Relaxed structures from a DFT study of benzene adsorbed on bare monoclinic ZrO2(-111)

They can include metastable forms and reference structures, such as a clean host or a free molecule. Learned potentials proposed many of the starting structures, and made any amorphous part.

A slab (C6H6O72Zr36), relaxed in r2SCAN+rVV10 with the first 36 atoms held:
120
Lattice="11.9703 0 0 -4.9808 11.1149 0 0 0 30" pbc="T T F"
O 8.003 3.232 5
O 2.352 6.937 5
O -3.298 10.642 5
O 10.682 0.442 5.446
O 5.032 4.147 5.446
O -0.619 7.852 5.446
O 4.436 0.532 5.537
O -1.214 4.237 5.537
O 5.106 7.942 5.537
O 8.232 0.659 5.926
Zr 9.528 2.347 5.899
O 2.582 4.364 5.926
Zr 3.877 6.052 5.899
O -3.069 8.069 5.926
Zr -1.773 9.757 5.899
O 1.8 2.027 6.142
O 8.12 5.732 6.142
O 2.47 9.437 6.142
Zr 3.832 2.599 6.155
Zr -1.819 6.304 6.155
Zr 4.501 10.009 6.155
Zr 6.307 0.128 6.431
Zr 0.589 0.353 6.428
Zr 0.657 3.833 6.431
Zr 6.909 4.058 6.428
Zr 6.976 7.538 6.431
Zr 1.258 7.763 6.428
O 5.876 2.143 6.948
O 0.226 5.848 6.948
O 6.546 9.553 6.948
O -0.562 2.257 7.149
O 5.758 5.962 7.149
O 0.108 9.667 7.149
O 8.593 3.098 7.498
O 2.943 6.803 7.498
O -2.708 10.508 7.498
O 3.775 2.951 8.138
O -1.877 6.663 8.139
O 4.444 10.362 8.135
O 6.691 0.216 8.51
O 1.043 3.92 8.509
O 7.365 7.626 8.513
O 0.241 0.301 8.738
O 6.562 4.007 8.736
O 0.909 7.714 8.738
Zr 5.541 2.067 9.049
Zr -0.11 5.774 9.045
Zr 6.216 9.477 9.05
O 4.248 0.472 9.21
O -1.399 4.176 9.202
O 4.925 7.88 9.212
Zr -0.279 2.29 9.288
Zr 6.044 5.992 9.29
Zr 0.39 9.703 9.296
Zr 8.618 3.61 9.518
Zr 2.967 7.314 9.516
Zr -2.685 11.012 9.522
O 9.739 1.723 9.604
O 4.087 5.425 9.595
O -1.561 9.132 9.609
Zr 8.446 0.127 9.751
Zr 2.799 3.833 9.753
Zr -2.856 7.538 9.766
O 1.778 1.889 10.069
O 8.101 5.596 10.072
O 2.45 9.3 10.068
O 7.297 1.981 10.298
O 1.646 5.686 10.294
O -4 9.391 10.308
O 4.571 2.948 10.666
O -1.091 6.642 10.663
O 5.226 10.357 10.65
O -0.252 2.801 11.312
O 6.054 6.462 11.317
O 0.431 10.226 11.314
O 8.905 3.643 11.661
O 3.26 7.345 11.655
O -2.41 11.066 11.679
O 2.463 3.755 11.849
O 8.119 0.051 11.854
O -3.21 7.45 11.867
Zr 1.438 1.836 12.363
Zr 7.686 2.065 12.378
Zr 7.758 5.542 12.386
Zr 2.038 5.766 12.375
Zr 2.106 9.249 12.377
Zr -3.603 9.475 12.406
O 0.205 0.165 12.641
Zr 4.515 3.303 12.648
Zr -1.133 6.998 12.639
Zr 5.176 10.705 12.628
O 6.549 3.87 12.687
O 0.905 7.568 12.668
O 6.409 8.931 12.812
O 5.765 1.536 12.899
Zr -1.182 3.544 12.913
O 0.12 5.227 12.895
Zr 5.13 7.255 12.898
Zr -0.515 10.954 12.927
O -1.648 9.032 13.114
O 9.552 1.662 13.278
O 3.899 5.362 13.281
O 3.314 1.774 13.358
O -2.34 5.449 13.377
O 3.98 9.162 13.37
O 0.34 2.642 13.814
O 6.661 6.386 13.82
O 1.028 10.077 13.817
H 7.061 9.716 15.192
H 1.458 0.662 15.259
C -3.851 9.652 15.415
C -3.073 10.811 15.464
H 8.073 7.514 15.64
C -3.287 8.409 15.71
C -1.725 10.72 15.81
H 3.855 0.508 15.873
C -1.946 8.332 16.073
C -1.166 9.482 16.122
H -1.508 7.369 16.316
H -0.115 9.419 16.374

A slab (C6H6O72Zr36), relaxed in r2SCAN+rVV10 with the first 36 atoms held:
120
Lattice="11.9703 0 0 -4.9808 11.1149 0 0 0 30" pbc="T T F"
O 8.003 3.232 5
O 2.352 6.937 5
O -3.298 10.642 5
O 10.682 0.442 5.446
O 5.032 4.147 5.446
O -0.619 7.852 5.446
O 4.436 0.532 5.537
O -1.214 4.237 5.537
O 5.106 7.942 5.537
O 8.232 0.659 5.926
Zr 9.528 2.347 5.899
O 2.582 4.364 5.926
Zr 3.877 6.052 5.899
O -3.069 8.069 5.926
Zr -1.773 9.757 5.899
O 1.8 2.027 6.142
O 8.12 5.732 6.142
O 2.47 9.437 6.142
Zr 3.832 2.599 6.155
Zr -1.819 6.304 6.155
Zr 4.501 10.009 6.155
Zr 6.307 0.128 6.431
Zr 0.589 0.353 6.428
Zr 0.657 3.833 6.431
Zr 6.909 4.058 6.428
Zr 6.976 7.538 6.431
Zr 1.258 7.763 6.428
O 5.876 2.143 6.948
O 0.226 5.848 6.948
O 6.546 9.553 6.948
O -0.562 2.257 7.149
O 5.758 5.962 7.149
O 0.108 9.667 7.149
O 8.593 3.098 7.498
O 2.943 6.803 7.498
O -2.708 10.508 7.498
O 3.773 2.957 8.139
O -1.876 6.657 8.136
O 4.444 10.36 8.138
O 6.693 0.214 8.51
O 1.045 3.92 8.513
O 7.36 7.626 8.51
O 0.241 0.301 8.736
O 6.559 4.008 8.738
O 0.911 7.71 8.738
Zr 5.541 2.069 9.045
Zr -0.104 5.771 9.05
Zr 6.21 9.476 9.049
O 4.252 0.471 9.203
O -1.395 4.175 9.213
O 4.918 7.881 9.211
Zr -0.277 2.287 9.29
Zr 6.041 5.997 9.296
Zr 0.391 9.699 9.288
Zr 8.617 3.608 9.516
Zr 2.965 7.307 9.522
Zr -2.683 11.019 9.518
O 9.737 1.719 9.594
O 4.089 5.426 9.609
O -1.562 9.132 9.603
Zr 8.45 0.127 9.754
Zr 2.794 3.832 9.767
Zr -2.855 7.537 9.751
O 1.78 1.89 10.072
O 8.1 5.595 10.069
O 2.447 9.298 10.069
O 7.296 1.98 10.294
O 1.65 5.686 10.309
O -4.004 9.39 10.298
O 4.56 2.937 10.664
O -1.094 6.652 10.651
O 5.24 10.358 10.667
O -0.267 2.754 11.317
O 6.08 6.518 11.315
O 0.416 10.207 11.313
O 8.909 3.639 11.656
O 3.239 7.361 11.679
O -2.397 11.052 11.661
O 8.113 0.049 11.85
O 2.44 3.744 11.867
O -3.182 7.46 11.854
Zr 1.437 1.836 12.387
Zr 7.687 2.06 12.375
Zr 7.755 5.543 12.377
Zr 2.046 5.769 12.406
Zr 2.107 9.245 12.364
Zr -3.615 9.474 12.379
Zr 4.517 3.292 12.639
Zr -1.145 6.999 12.629
O 0.875 7.573 12.646
Zr 5.183 10.711 12.649
O 0.229 0.164 12.689
O 6.555 3.862 12.67
O 0.088 5.225 12.811
O 5.77 1.52 12.894
Zr -1.191 3.548 12.898
Zr 5.135 7.247 12.927
O 6.433 8.945 12.897
Zr -0.514 10.952 12.914
O 4.001 5.326 13.114
O 9.549 1.656 13.281
O -1.75 9.072 13.279
O 3.31 1.743 13.378
O -2.34 5.455 13.371
O 3.983 9.182 13.359
O 0.34 2.68 13.821
O 6.678 6.371 13.817
O 1.009 10.052 13.815
H 0.742 6.024 15.197
H 2.15 8.069 15.277
C 1.799 5.946 15.421
C 2.589 7.096 15.477
H 1.73 3.808 15.633
C 2.349 4.696 15.709
C 3.935 6.989 15.824
H 4.546 7.885 15.893
C 3.689 4.602 16.072
C 4.481 5.744 16.128
H 4.116 3.633 16.31
H 5.532 5.668 16.38

A slab (C6H6O72Zr36), relaxed in r2SCAN+rVV10 with the first 36 atoms held:
120
Lattice="11.9703 0 0 -4.9808 11.1149 0 0 0 30" pbc="T T F"
O 8.003 3.232 5
O 2.352 6.937 5
O -3.298 10.642 5
O 10.682 0.442 5.446
O 5.032 4.147 5.446
O -0.619 7.852 5.446
O 4.436 0.532 5.537
O -1.214 4.237 5.537
O 5.106 7.942 5.537
O 8.232 0.659 5.926
Zr 9.528 2.347 5.899
O 2.582 4.364 5.926
Zr 3.877 6.052 5.899
O -3.069 8.069 5.926
Zr -1.773 9.757 5.899
O 1.8 2.027 6.142
O 8.12 5.732 6.142
O 2.47 9.437 6.142
Zr 3.832 2.599 6.155
Zr -1.819 6.304 6.155
Zr 4.501 10.009 6.155
Zr 6.307 0.128 6.431
Zr 0.589 0.353 6.428
Zr 0.657 3.833 6.431
Zr 6.909 4.058 6.428
Zr 6.976 7.538 6.431
Zr 1.258 7.763 6.428
O 5.876 2.143 6.948
O 0.226 5.848 6.948
O 6.546 9.553 6.948
O -0.562 2.257 7.149
O 5.758 5.962 7.149
O 0.108 9.667 7.149
O 8.593 3.098 7.498
O 2.943 6.803 7.498
O -2.708 10.508 7.498
O 3.778 2.957 8.138
O -1.874 6.67 8.138
O 4.446 10.373 8.137
O 6.694 0.216 8.51
O 1.045 3.921 8.508
O 7.364 7.626 8.512
O 0.241 0.303 8.739
O 6.563 4.008 8.738
O 0.911 7.714 8.738
Zr 5.543 2.066 9.05
Zr -0.111 5.774 9.048
Zr 6.21 9.481 9.058
O 4.249 0.473 9.2
O -1.405 4.181 9.181
O 4.92 7.88 9.196
Zr -0.278 2.292 9.286
Zr 6.044 5.997 9.287
Zr 0.394 9.703 9.286
Zr 8.619 3.612 9.515
Zr 2.968 7.314 9.516
Zr -2.685 11.012 9.521
O 9.745 1.727 9.618
O 4.09 5.425 9.601
O -1.555 9.132 9.609
Zr 8.455 0.125 9.762
Zr 2.801 3.835 9.752
Zr -2.854 7.543 9.761
O 1.782 1.891 10.069
O 8.102 5.601 10.072
O 2.449 9.303 10.071
O 7.3 1.98 10.299
O 1.645 5.683 10.295
O -3.998 9.389 10.299
O 4.567 2.94 10.671
O -1.091 6.64 10.672
O 5.209 10.335 10.665
O -0.233 2.867 11.291
O 6.066 6.503 11.306
O 0.431 10.234 11.303
O 3.258 7.339 11.649
O 8.909 3.652 11.656
O -2.382 11.052 11.668
O 8.125 0.06 11.872
O 2.471 3.761 11.854
O -3.188 7.477 11.866
Zr 1.44 1.847 12.343
Zr 7.69 2.075 12.377
Zr 7.757 5.553 12.372
Zr 2.037 5.771 12.374
Zr 2.109 9.252 12.369
Zr -3.618 9.488 12.4
O 0.196 0.195 12.486
Zr -1.135 7.017 12.649
O 0.895 7.582 12.641
Zr 4.513 3.304 12.652
O 6.545 3.879 12.66
Zr 5.181 10.71 12.666
O 6.42 8.954 12.837
O 5.767 1.547 12.904
Zr -1.182 3.568 12.894
O 0.121 5.252 12.924
Zr 5.133 7.264 12.9
Zr -0.504 10.967 12.901
O 9.553 1.688 13.286
O 3.903 5.37 13.279
O -1.709 9.067 13.261
O 3.968 9.142 13.347
O 3.308 1.756 13.363
O -2.339 5.466 13.363
O 0.332 2.639 13.793
O 6.657 6.37 13.803
O 1.017 10.075 13.805
H 1.735 0.205 15.231
H 11.419 1.089 15.273
C -4.07 10.643 15.449
C 11.579 0.041 15.495
H -2.824 8.913 15.698
C -3.835 9.302 15.724
C 5.542 10.313 15.814
H 4.53 10.703 15.867
C 7.068 8.459 16.046
C 5.78 8.963 16.091
H 7.248 7.409 16.233
H 4.95 8.312 16.343

A slab (C6H6O72Zr36), relaxed in r2SCAN+rVV10 with the first 36 atoms held:
120
Lattice="11.9703 0 0 -4.9808 11.1149 0 0 0 30" pbc="T T F"
O 8.003 3.232 5
O 2.352 6.937 5
O -3.298 10.642 5
O 10.682 0.442 5.446
O 5.032 4.147 5.446
O -0.619 7.852 5.446
O 4.436 0.532 5.537
O -1.214 4.237 5.537
O 5.106 7.942 5.537
O 8.232 0.659 5.926
Zr 9.528 2.347 5.899
O 2.582 4.364 5.926
Zr 3.877 6.052 5.899
O -3.069 8.069 5.926
Zr -1.773 9.757 5.899
O 1.8 2.027 6.142
O 8.12 5.732 6.142
O 2.47 9.437 6.142
Zr 3.832 2.599 6.155
Zr -1.819 6.304 6.155
Zr 4.501 10.009 6.155
Zr 6.307 0.128 6.431
Zr 0.589 0.353 6.428
Zr 0.657 3.833 6.431
Zr 6.909 4.058 6.428
Zr 6.976 7.538 6.431
Zr 1.258 7.763 6.428
O 5.876 2.143 6.948
O 0.226 5.848 6.948
O 6.546 9.553 6.948
O -0.562 2.257 7.149
O 5.758 5.962 7.149
O 0.108 9.667 7.149
O 8.593 3.098 7.498
O 2.943 6.803 7.498
O -2.708 10.508 7.498
O 3.777 2.956 8.138
O -1.874 6.67 8.138
O 4.445 10.372 8.137
O 6.694 0.216 8.51
O 1.044 3.92 8.508
O 7.363 7.626 8.512
O 0.241 0.303 8.739
O 6.563 4.008 8.738
O 0.911 7.713 8.738
Zr 5.543 2.066 9.05
Zr -0.111 5.774 9.048
Zr 6.21 9.481 9.058
O 4.249 0.473 9.201
O -1.405 4.181 9.182
O 4.92 7.88 9.197
Zr -0.279 2.292 9.286
Zr 6.043 5.997 9.287
Zr 0.394 9.703 9.287
Zr 8.618 3.612 9.515
Zr 2.968 7.314 9.516
Zr -2.685 11.012 9.521
O 9.745 1.726 9.617
O 4.089 5.425 9.6
O -1.556 9.132 9.608
Zr 8.455 0.125 9.762
Zr 2.801 3.835 9.752
Zr -2.854 7.543 9.761
O 1.781 1.89 10.069
O 8.101 5.601 10.072
O 2.449 9.303 10.072
O 7.299 1.98 10.3
O 1.644 5.682 10.295
O -3.998 9.389 10.3
O 4.567 2.94 10.671
O -1.091 6.64 10.672
O 5.21 10.337 10.665
O -0.234 2.865 11.291
O 6.064 6.501 11.306
O 0.428 10.232 11.304
O 3.256 7.338 11.649
O 8.908 3.652 11.656
O -2.383 11.05 11.668
O 8.124 0.06 11.873
O 2.471 3.76 11.854
O -3.189 7.476 11.867
Zr 1.44 1.847 12.342
Zr 7.689 2.074 12.378
Zr 7.756 5.552 12.372
Zr 2.036 5.771 12.375
Zr 2.107 9.251 12.369
Zr -3.62 9.487 12.401
O 0.196 0.194 12.492
Zr -1.137 7.016 12.65
O 0.894 7.581 12.642
Zr 4.512 3.303 12.652
O 6.544 3.878 12.661
Zr 5.179 10.709 12.668
O 6.417 8.953 12.835
O 5.766 1.546 12.903
Zr -1.183 3.567 12.894
O 0.119 5.251 12.923
Zr 5.131 7.263 12.899
Zr -0.506 10.966 12.903
O 9.553 1.688 13.287
O 3.901 5.37 13.28
O -1.714 9.067 13.266
O 3.965 9.141 13.346
O 3.307 1.755 13.363
O -2.34 5.466 13.363
O 0.333 2.642 13.792
O 6.656 6.37 13.802
O 1.016 10.074 13.806
H 1.79 0.052 15.239
H -0.437 1.085 15.246
C 11.625 0.031 15.482
C -4.06 10.549 15.453
H -2.93 8.745 15.728
C -3.914 9.2 15.744
C 5.533 10.376 15.797
H 4.548 10.832 15.835
C 6.935 8.431 16.07
C 5.682 9.017 16.095
H 7.047 7.375 16.274
H 4.808 8.426 16.346
